Relaxed structures from a DFT study of Na on Sn's site in free-standing monolayer 1T-SnS2

They can include metastable forms and reference structures, such as a clean host or a free molecule. Learned potentials proposed many of the starting structures, and made any amorphous part.

A slab (NaS72Sn35, charge +1, net moment 2 μB), relaxed in r2SCAN+rVV10:
108
Lattice="21.931 0 0 -10.9655 18.9928 0 0 0 19" pbc="T T F"
Na 10.883 18.978 7.09
S 5.681 1.145 8.486
S 1.927 1.124 8.595
S 3.73 4.303 8.618
S 12.779 13.571 8.597
S -7.37 16.894 8.608
S 9.208 1.074 8.689
S 19.977 1.085 8.738
S -0.005 4.181 8.688
S 10.997 4.241 8.74
S 7.377 4.278 8.68
S 18.202 4.279 8.68
S -1.828 7.388 8.729
S 1.828 7.399 8.717
S 5.513 7.43 8.732
S 16.441 7.401 8.741
S 14.629 10.525 8.721
S -3.657 10.55 8.741
S -0.001 10.557 8.749
S -5.492 13.708 8.681
S -1.826 13.716 8.728
S -3.635 16.889 8.654
S 0.013 16.886 8.738
S 16.427 1.043 8.778
S 12.807 1.062 8.756
S 14.612 4.229 8.751
S 9.159 7.411 8.753
S 12.8 7.391 8.75
S 10.954 10.542 8.757
S 3.658 10.565 8.761
S 7.323 10.578 8.778
S 1.828 13.718 8.763
S 5.485 13.731 8.785
S 9.145 13.76 8.813
S 3.663 16.875 8.771
S 7.345 16.873 8.802
S 10.999 17.021 9.029
Sn 3.832 0.152 9.744
Sn 12.744 15.622 9.92
Sn 1.933 3.183 10.001
Sn 19.99 3.154 10.035
Sn 7.372 0.02 10.095
Sn 5.552 3.23 10.087
Sn 14.631 12.627 10.148
Sn -5.477 15.843 10.086
Sn 10.988 0.007 10.203
Sn 14.622 0.001 10.235
Sn 18.307 0.005 10.243
Sn 9.176 3.185 10.176
Sn 12.802 3.17 10.228
Sn 16.423 3.158 10.212
Sn 0.007 6.329 10.173
Sn 10.979 6.34 10.225
Sn 14.625 6.334 10.221
Sn 18.266 6.338 10.195
Sn 3.68 6.366 10.163
Sn 7.335 6.361 10.2
Sn -5.478 9.491 10.21
Sn -1.82 9.498 10.209
Sn 1.829 9.505 10.213
Sn 5.488 9.519 10.228
Sn 9.136 9.498 10.242
Sn 12.796 9.489 10.213
Sn 10.925 12.626 10.228
Sn -3.648 12.668 10.186
Sn 0.004 12.666 10.22
Sn 3.655 12.671 10.241
Sn -1.818 15.83 10.176
Sn 1.834 15.83 10.227
Sn 7.306 12.679 10.254
Sn 5.487 15.838 10.26
Sn 9.152 15.879 10.337
S -5.603 18.009 11.447
S 0.263 0.221 11.521
S 3.705 2.047 11.458
S -7.38 14.877 11.522
S 7.301 2.11 11.577
S -1.795 5.208 11.598
S 1.854 5.219 11.578
S 5.489 5.261 11.623
S 12.815 11.63 11.649
S -3.702 14.812 11.615
S -1.872 17.948 11.631
S 10.954 2.116 11.674
S 14.614 2.125 11.705
S 0.091 2.16 11.724
S 18.292 2.155 11.663
S 9.139 5.275 11.668
S 12.798 5.286 11.691
S 16.459 5.281 11.674
S -3.644 8.439 11.675
S 0.005 8.418 11.666
S 3.653 8.427 11.671
S 7.309 8.439 11.696
S 10.978 8.45 11.696
S 14.629 8.456 11.683
S -5.492 11.646 11.653
S -1.84 11.617 11.672
S 1.818 11.601 11.693
S 5.475 11.601 11.71
S 9.142 11.601 11.722
S -0.025 14.782 11.675
S 3.643 14.773 11.71
S 7.3 14.753 11.74
S 11.063 14.767 11.665
S 1.804 17.94 11.692
S 5.463 17.951 11.705
S 8.896 17.854 11.91

A slab (NaS72Sn35, charge +1), relaxed in rev-vdW-DF2:
108
Lattice="22.0974 0 0 -11.0487 19.1369 0 0 0 19" pbc="T T F"
S 2.023 1.168 7.928
S 20.071 1.169 7.931
S 11.048 16.797 7.93
S 5.539 1.058 7.995
S 9.211 1.052 7.988
S 12.889 1.051 7.99
S 16.56 1.058 8.001
S 7.358 4.248 7.979
S 11.05 4.246 7.969
S 14.74 4.248 7.983
S -0.001 4.273 8.003
S 3.685 4.268 7.995
S 18.411 4.267 7.999
S 9.202 7.446 7.969
S 12.897 7.446 7.97
S -1.838 7.454 8.023
S 1.837 7.454 8.022
S 5.516 7.451 7.988
S 16.582 7.45 7.99
S -3.674 10.636 8.028
S 0 10.638 8.039
S 3.675 10.637 8.029
S 7.355 10.636 7.99
S 11.049 10.641 7.982
S 14.743 10.635 7.989
S -5.513 13.818 8.021
S -1.836 13.818 8.039
S 1.837 13.819 8.04
S 5.513 13.82 8.025
S 9.197 13.813 8
S 12.901 13.811 7.998
S -7.349 17 8.001
S -3.675 17.001 8.021
S 0.001 17.001 8.029
S 3.676 17.002 8.025
S 7.348 17.001 8.007
Sn 11.049 6.379 9.443
Na 0 0 9.513
Sn 3.657 -0.001 9.493
Sn 7.372 0 9.49
Sn 11.049 0 9.491
Sn 14.726 0 9.495
Sn 18.44 -0.002 9.502
Sn -1.828 3.169 9.498
Sn 1.827 3.168 9.494
Sn 5.518 3.186 9.482
Sn 9.206 3.19 9.46
Sn 12.892 3.19 9.463
Sn 16.58 3.186 9.488
Sn -3.686 6.384 9.493
Sn 0 6.373 9.501
Sn 3.686 6.384 9.49
Sn 7.366 6.378 9.46
Sn 14.732 6.377 9.463
Sn -5.524 9.568 9.491
Sn -1.84 9.568 9.521
Sn 1.84 9.568 9.521
Sn 5.525 9.568 9.491
Sn 9.209 9.569 9.462
Sn 12.889 9.569 9.462
Sn -7.363 12.753 9.492
Sn -3.682 12.759 9.52
Sn 0 12.758 9.54
Sn 3.683 12.759 9.522
Sn 7.363 12.753 9.494
Sn 11.049 12.766 9.487
Sn -1.842 15.947 9.52
Sn 1.843 15.947 9.523
Sn -9.218 15.97 9.497
Sn -5.53 15.95 9.5
Sn 5.53 15.951 9.505
Sn 9.219 15.971 9.501
S 9.212 5.319 10.942
S 12.885 5.319 10.944
S 11.049 8.499 10.943
S 3.701 2.136 10.984
S 7.374 2.135 10.96
S 11.048 2.136 10.954
S 14.723 2.136 10.964
S 18.398 2.137 10.99
S -1.854 5.33 10.991
S 1.854 5.328 10.988
S 5.536 5.318 10.96
S 16.561 5.319 10.964
S -3.695 8.503 10.994
S 0 8.499 11.003
S 3.695 8.502 10.993
S 7.374 8.5 10.953
S 14.723 8.501 10.954
S -5.532 11.686 10.993
S -1.848 11.691 11.013
S 1.847 11.691 11.014
S 5.533 11.685 10.995
S 9.211 11.682 10.963
S 12.887 11.683 10.962
S -7.36 14.867 10.989
S -3.689 14.888 11.002
S -0.001 14.891 11.014
S 3.688 14.887 11.005
S 7.361 14.866 10.993
S 11.05 14.864 10.989
S -5.507 18.078 10.987
S -1.839 18.086 10.993
S 1.837 18.086 10.995
S 5.506 18.078 10.993
S 0.001 2.352 11.07
S -9.011 17.962 11.069
S 9.016 17.963 11.072

A slab (NaS72Sn35, net moment 1 μB), relaxed in rev-vdW-DF2:
108
Lattice="22.0974 0 0 -11.0487 19.1369 0 0 0 19" pbc="T T F"
S 20.04 1.189 7.678
S 11.05 16.76 7.678
S 18.235 4.414 7.804
S 12.94 13.585 7.805
S 7.299 16.972 7.806
S 5.648 1.082 7.948
S 16.5 1.071 7.921
S 2.094 1.209 7.851
S 3.761 4.35 7.947
S 9.178 13.754 7.922
S 9.249 1.066 8.012
S 12.872 1.067 8.006
S 0.054 4.183 7.978
S 7.451 4.301 7.97
S 11.074 4.267 8.019
S 14.692 4.274 7.992
S -1.84 7.445 8.015
S 1.841 7.432 8.027
S 12.896 7.446 8.026
S 5.547 7.477 8.011
S 9.233 7.457 8.018
S 16.553 7.484 8.024
S -0.012 10.622 8.048
S 3.661 10.612 8.026
S 7.36 10.614 8.005
S 11.047 10.587 7.992
S 14.758 10.593 8.024
S -5.521 13.82 8.015
S -1.856 13.815 8.049
S 1.805 13.8 8.021
S 5.48 13.788 7.955
S -3.691 17.015 8.028
S -0.028 17.002 8.027
S 3.632 16.989 7.955
S -7.399 17.092 7.979
S -3.688 10.629 8.061
Na 10.998 19.107 8.95
Sn 20.028 3.233 9.018
Sn 12.814 15.729 9.019
Sn 9.213 16.007 9.292
Sn 7.42 19.112 9.292
Sn 3.735 0.156 9.384
Sn 2.003 3.156 9.384
Sn 16.53 3.166 9.417
Sn 5.638 3.255 9.407
Sn 11.007 12.733 9.418
Sn 7.352 12.77 9.443
Sn 5.534 15.953 9.396
Sn 3.686 19.119 9.443
Sn 7.396 0.026 9.493
Sn 9.259 3.199 9.496
Sn 12.901 3.183 9.506
Sn 0.005 6.339 9.481
Sn 3.72 6.392 9.492
Sn 7.4 6.419 9.496
Sn 11.064 6.388 9.519
Sn 14.729 6.38 9.509
Sn 18.39 6.399 9.469
Sn -1.837 9.56 9.53
Sn 1.836 9.558 9.524
Sn 5.528 9.58 9.504
Sn 9.207 9.581 9.506
Sn 12.89 9.566 9.509
Sn 16.568 9.566 9.542
Sn 14.737 12.727 9.469
Sn -3.688 12.766 9.531
Sn -0.006 12.755 9.534
Sn 3.676 12.759 9.488
Sn -1.853 15.948 9.525
Sn 1.839 15.941 9.489
Sn -5.557 15.972 9.482
Sn 0.012 19.134 9.505
S 18.499 2.155 10.778
S -1.84 5.148 10.819
S 11.115 14.943 10.778
S -7.51 14.969 10.82
S 9.134 18.032 10.752
S 3.912 2.259 10.933
S 1.839 5.216 10.937
S 16.587 5.284 10.941
S 12.869 11.723 10.942
S 3.7 14.894 10.943
S 7.389 14.892 10.852
S -5.611 18.121 10.937
S 5.543 18.09 10.852
S 11.077 2.129 10.997
S 14.759 2.12 10.958
S 7.423 2.162 10.958
S 5.584 5.348 10.958
S 9.226 5.327 10.987
S 12.903 5.315 10.998
S -3.674 8.475 11.01
S -0.004 8.454 10.998
S 3.68 8.483 10.997
S 7.382 8.529 10.996
S 11.055 8.517 10.998
S 14.727 8.502 11.013
S -5.546 11.718 11.01
S -1.851 11.689 11.019
S 1.842 11.686 11.002
S 5.523 11.697 10.969
S 9.216 11.722 10.958
S -3.729 14.907 10.999
S -0.007 14.889 11.002
S -1.862 18.083 10.998
S 1.843 18.071 10.969
S 0.708 1.557 11.322
S -9.343 18.97 11.321

A slab (NaS72Sn35, charge -1), relaxed in rev-vdW-DF2:
108
Lattice="22.0974 0 0 -11.0487 19.1369 0 0 0 19" pbc="T T F"
S 19.976 1.204 7.773
S 11.029 16.695 7.769
S 2.209 1.274 7.926
S 7.265 16.953 7.935
S 18.275 4.393 8.036
S 12.942 13.63 8.034
S 16.474 1.07 8.089
S 9.163 13.732 8.088
S 5.462 13.772 8.132
S 3.609 16.981 8.133
S 5.645 1.068 8.173
S 9.244 1.063 8.222
S 12.861 1.065 8.199
S 0.059 4.188 8.178
S 7.443 4.297 8.185
S 11.072 4.266 8.222
S 14.7 4.274 8.191
S 3.747 4.354 8.173
S -1.837 7.44 8.237
S 1.834 7.433 8.239
S 12.901 7.448 8.232
S 5.542 7.473 8.222
S 9.23 7.456 8.222
S 16.564 7.477 8.241
S 3.652 10.604 8.226
S 7.352 10.605 8.198
S 11.051 10.594 8.19
S 14.757 10.606 8.24
S -5.524 13.827 8.236
S 1.791 13.792 8.218
S -3.694 17.009 8.239
S -0.039 16.998 8.227
S -7.392 17.095 8.178
S -3.69 10.628 8.279
S -0.021 10.618 8.26
S -1.864 13.81 8.26
Na 11.035 19.126 8.917
Sn 20.091 3.168 9.241
Sn 12.788 15.816 9.238
Sn 9.205 16.012 9.408
Sn 7.421 19.103 9.409
Sn 3.66 0.16 9.62
Sn 1.967 3.088 9.619
Sn 5.61 3.239 9.616
Sn 16.554 3.156 9.604
Sn 7.346 12.768 9.623
Sn 11.01 12.758 9.603
Sn 5.526 15.949 9.557
Sn 3.682 19.115 9.623
Sn 7.368 0.029 9.714
Sn 9.249 3.194 9.704
Sn 12.905 3.18 9.7
Sn 0.014 6.315 9.702
Sn 3.709 6.366 9.713
Sn 7.39 6.413 9.703
Sn 11.063 6.387 9.718
Sn 14.737 6.376 9.712
Sn 18.408 6.373 9.69
Sn -1.839 9.549 9.748
Sn 1.831 9.544 9.731
Sn 5.523 9.57 9.704
Sn 9.206 9.586 9.7
Sn 12.89 9.575 9.712
Sn -0.015 12.749 9.74
Sn -3.699 12.77 9.748
Sn 3.668 12.752 9.679
Sn 14.723 12.757 9.689
Sn 1.829 15.938 9.679
Sn -5.573 15.992 9.702
Sn -1.868 15.951 9.731
Sn 0.001 19.135 9.704
Sn 16.567 9.565 9.753
S 9.148 18.038 10.841
S 18.499 2.114 10.954
S -1.833 5.132 11.041
S 7.385 14.901 11.006
S -7.522 14.985 11.04
S 11.08 14.964 10.952
S 5.549 18.082 11.007
S 14.768 2.113 11.143
S 1.841 5.218 11.149
S 16.585 5.269 11.148
S 9.214 11.733 11.142
S 12.855 11.729 11.147
S 3.699 14.893 11.122
S -5.608 18.122 11.149
S 0.577 1.545 11.222
S 11.087 2.13 11.196
S 7.432 2.17 11.174
S 3.913 2.26 11.15
S 9.234 5.331 11.189
S 12.907 5.313 11.195
S 5.595 5.351 11.174
S -3.679 8.468 11.223
S -0.006 8.453 11.213
S 3.682 8.484 11.202
S 7.388 8.536 11.196
S 11.054 8.522 11.194
S 14.723 8.501 11.218
S -5.556 11.718 11.223
S -1.857 11.686 11.231
S 1.839 11.684 11.201
S 5.521 11.699 11.156
S -3.732 14.905 11.212
S -0.01 14.888 11.202
S -1.859 18.084 11.202
S 1.843 18.069 11.157
S -9.419 18.864 11.223

A slab (NaS72Sn35, charge -2, net moment 1 μB), relaxed in r2SCAN+rVV10:
108
Lattice="21.931 0 0 -10.9655 18.9928 0 0 0 19" pbc="T T F"
S 1.993 1.138 7.957
S 5.514 1.051 8.045
S 9.148 1.06 8.034
S 12.782 1.061 8.033
S 16.416 1.052 8.042
S 19.937 1.139 7.953
S 0 4.243 7.973
S 7.317 4.226 8.045
S 10.965 4.227 8.049
S 14.613 4.227 8.045
S 3.679 4.252 8.025
S 18.251 4.253 8.025
S -1.833 7.402 8.002
S 1.831 7.401 8
S 5.496 7.399 8.03
S 16.434 7.4 8.033
S -3.66 10.554 8.019
S -0.001 10.558 8.003
S 3.658 10.554 8.015
S 7.314 10.551 8.044
S 14.618 10.551 8.048
S -5.476 13.712 8.029
S -1.826 13.715 8.01
S 1.824 13.715 8.007
S 5.475 13.712 8.023
S 10.966 16.672 7.992
S -7.296 16.863 8.021
S -3.646 16.875 8.017
S -0.001 16.883 8.013
S 3.645 16.875 8.014
S 7.297 16.863 8.017
S 9.141 7.393 8.055
S 12.79 7.394 8.056
S 10.966 10.559 8.067
S 9.129 13.707 8.073
S 12.802 13.706 8.075
Na -0.003 0.002 9.503
Sn 3.581 0.001 9.501
Sn 7.3 0.002 9.494
Sn 10.965 0.002 9.49
Sn 14.631 0.002 9.491
Sn 18.35 0.002 9.497
Sn 1.803 3.104 9.456
Sn 5.461 3.149 9.501
Sn 16.47 3.149 9.5
Sn 20.127 3.103 9.453
Sn 9.131 3.164 9.509
Sn 12.799 3.164 9.509
Sn -0.001 6.299 9.455
Sn 3.652 6.322 9.48
Sn 7.306 6.327 9.511
Sn 10.965 6.334 9.518
Sn 14.625 6.327 9.512
Sn 18.278 6.321 9.482
Sn -5.483 9.498 9.498
Sn -1.826 9.488 9.469
Sn 1.825 9.488 9.467
Sn 5.483 9.498 9.494
Sn 9.14 9.508 9.523
Sn 12.791 9.508 9.525
Sn -7.313 12.675 9.514
Sn -3.66 12.669 9.481
Sn 0 12.663 9.469
Sn 3.659 12.669 9.476
Sn 7.313 12.675 9.51
Sn 10.965 12.697 9.54
Sn -5.505 15.847 9.493
Sn -1.834 15.833 9.476
Sn 1.834 15.833 9.473
Sn 5.505 15.847 9.488
Sn -9.162 15.893 9.547
Sn 9.161 15.893 9.545
S -1.838 5.291 10.922
S 1.838 5.293 10.922
S -3.652 8.446 10.948
S 0 8.438 10.926
S 3.652 8.446 10.945
S -1.824 11.604 10.935
S 1.825 11.604 10.933
S -3.646 14.771 10.945
S 0.001 14.771 10.935
S 3.646 14.77 10.941
S -5.447 17.946 10.95
S -1.815 17.937 10.95
S 1.816 17.936 10.948
S 5.447 17.945 10.946
S 3.671 2.134 10.978
S 7.323 2.121 10.971
S 10.966 2.112 10.968
S 14.608 2.12 10.97
S 18.259 2.133 10.976
S -0.001 2.328 11.01
S 5.491 5.284 10.965
S 9.141 5.28 10.978
S 12.789 5.279 10.979
S 16.439 5.283 10.966
S 7.306 8.442 10.973
S 10.965 8.437 10.988
S 14.623 8.441 10.976
S -5.469 11.597 10.962
S 5.468 11.597 10.957
S 9.132 11.594 10.991
S 12.796 11.594 10.994
S -7.285 14.742 10.971
S 7.283 14.742 10.967
S 10.964 14.752 11.025
S -8.97 17.857 11.047
S 8.966 17.855 11.046

A slab (NaS72Sn35, charge -2, net moment 1 μB), relaxed in rev-vdW-DF2:
108
Lattice="22.0974 0 0 -11.0487 19.1369 0 0 0 19" pbc="T T F"
S 2.016 1.164 7.949
S 20.08 1.167 7.948
S 11.049 16.811 7.945
S 5.554 1.062 8.031
S 9.217 1.066 8.023
S 12.88 1.066 8.023
S 16.543 1.062 8.031
S -0.001 4.277 7.99
S 3.697 4.28 8.031
S 7.369 4.255 8.035
S 11.049 4.254 8.035
S 14.729 4.255 8.034
S 18.401 4.28 8.031
S 5.531 7.45 8.023
S 9.207 7.443 8.034
S 12.889 7.443 8.034
S -1.841 7.457 8.005
S 1.841 7.457 8.005
S 16.566 7.45 8.023
S -3.683 10.633 8.008
S -0.001 10.637 8.003
S 3.683 10.633 8.007
S 7.362 10.622 8.021
S 11.048 10.63 8.032
S 14.734 10.622 8.021
S -5.512 13.816 8.003
S -1.836 13.819 8.002
S 1.836 13.818 8.001
S 5.511 13.815 8.002
S 9.189 13.798 8.029
S 12.908 13.798 8.028
S -7.345 16.999 7.987
S -3.67 17.004 8.003
S 0 17.011 8.007
S 3.67 17.004 8.003
S 7.344 16.999 7.986
Na -0.003 0.005 9.499
Sn 3.612 0 9.501
Sn 7.354 0 9.501
Sn 11.048 0 9.501
Sn 14.743 0 9.501
Sn 18.483 0.001 9.501
Sn -1.808 3.132 9.502
Sn 1.806 3.131 9.499
Sn 5.498 3.175 9.516
Sn 9.199 3.188 9.517
Sn 12.898 3.188 9.516
Sn 16.599 3.176 9.515
Sn 0 6.348 9.487
Sn -3.678 6.371 9.501
Sn 3.677 6.37 9.5
Sn 7.36 6.374 9.516
Sn 11.049 6.38 9.517
Sn 14.738 6.375 9.516
Sn -5.525 9.57 9.5
Sn -1.841 9.561 9.486
Sn 1.84 9.561 9.486
Sn 5.524 9.569 9.5
Sn 9.209 9.578 9.514
Sn 12.888 9.578 9.514
Sn -7.372 12.769 9.499
Sn -3.69 12.764 9.485
Sn 0 12.758 9.484
Sn 3.689 12.764 9.484
Sn 7.371 12.768 9.499
Sn 11.049 12.79 9.512
Sn -9.243 16.008 9.498
Sn -5.551 15.963 9.485
Sn -1.85 15.95 9.485
Sn 1.849 15.95 9.485
Sn 5.55 15.962 9.484
Sn 9.243 16.008 9.497
S 3.704 2.14 11.014
S 7.378 2.134 10.998
S 11.048 2.127 10.995
S 14.719 2.134 10.997
S 18.393 2.14 11.014
S -1.859 5.341 10.971
S 1.858 5.34 10.971
S 5.537 5.323 10.997
S 9.212 5.319 11
S 12.885 5.32 11
S 16.56 5.323 10.997
S -3.687 8.516 10.979
S 0 8.508 10.968
S 3.686 8.516 10.979
S 7.366 8.506 10.993
S 11.048 8.501 10.998
S 14.731 8.506 10.993
S -5.518 11.689 10.978
S -1.842 11.696 10.967
S 1.841 11.695 10.967
S 5.518 11.689 10.977
S 9.208 11.683 10.994
S 12.889 11.682 10.994
S -7.354 14.859 10.968
S -3.681 14.884 10.967
S 0 14.885 10.966
S 3.68 14.883 10.966
S 7.352 14.859 10.968
S 11.048 14.862 11.009
S -5.495 18.077 10.97
S -1.832 18.072 10.979
S 1.831 18.072 10.978
S 5.494 18.076 10.969
S 0.001 2.33 11.055
S -9.035 17.973 11.051
S 9.033 17.973 11.052
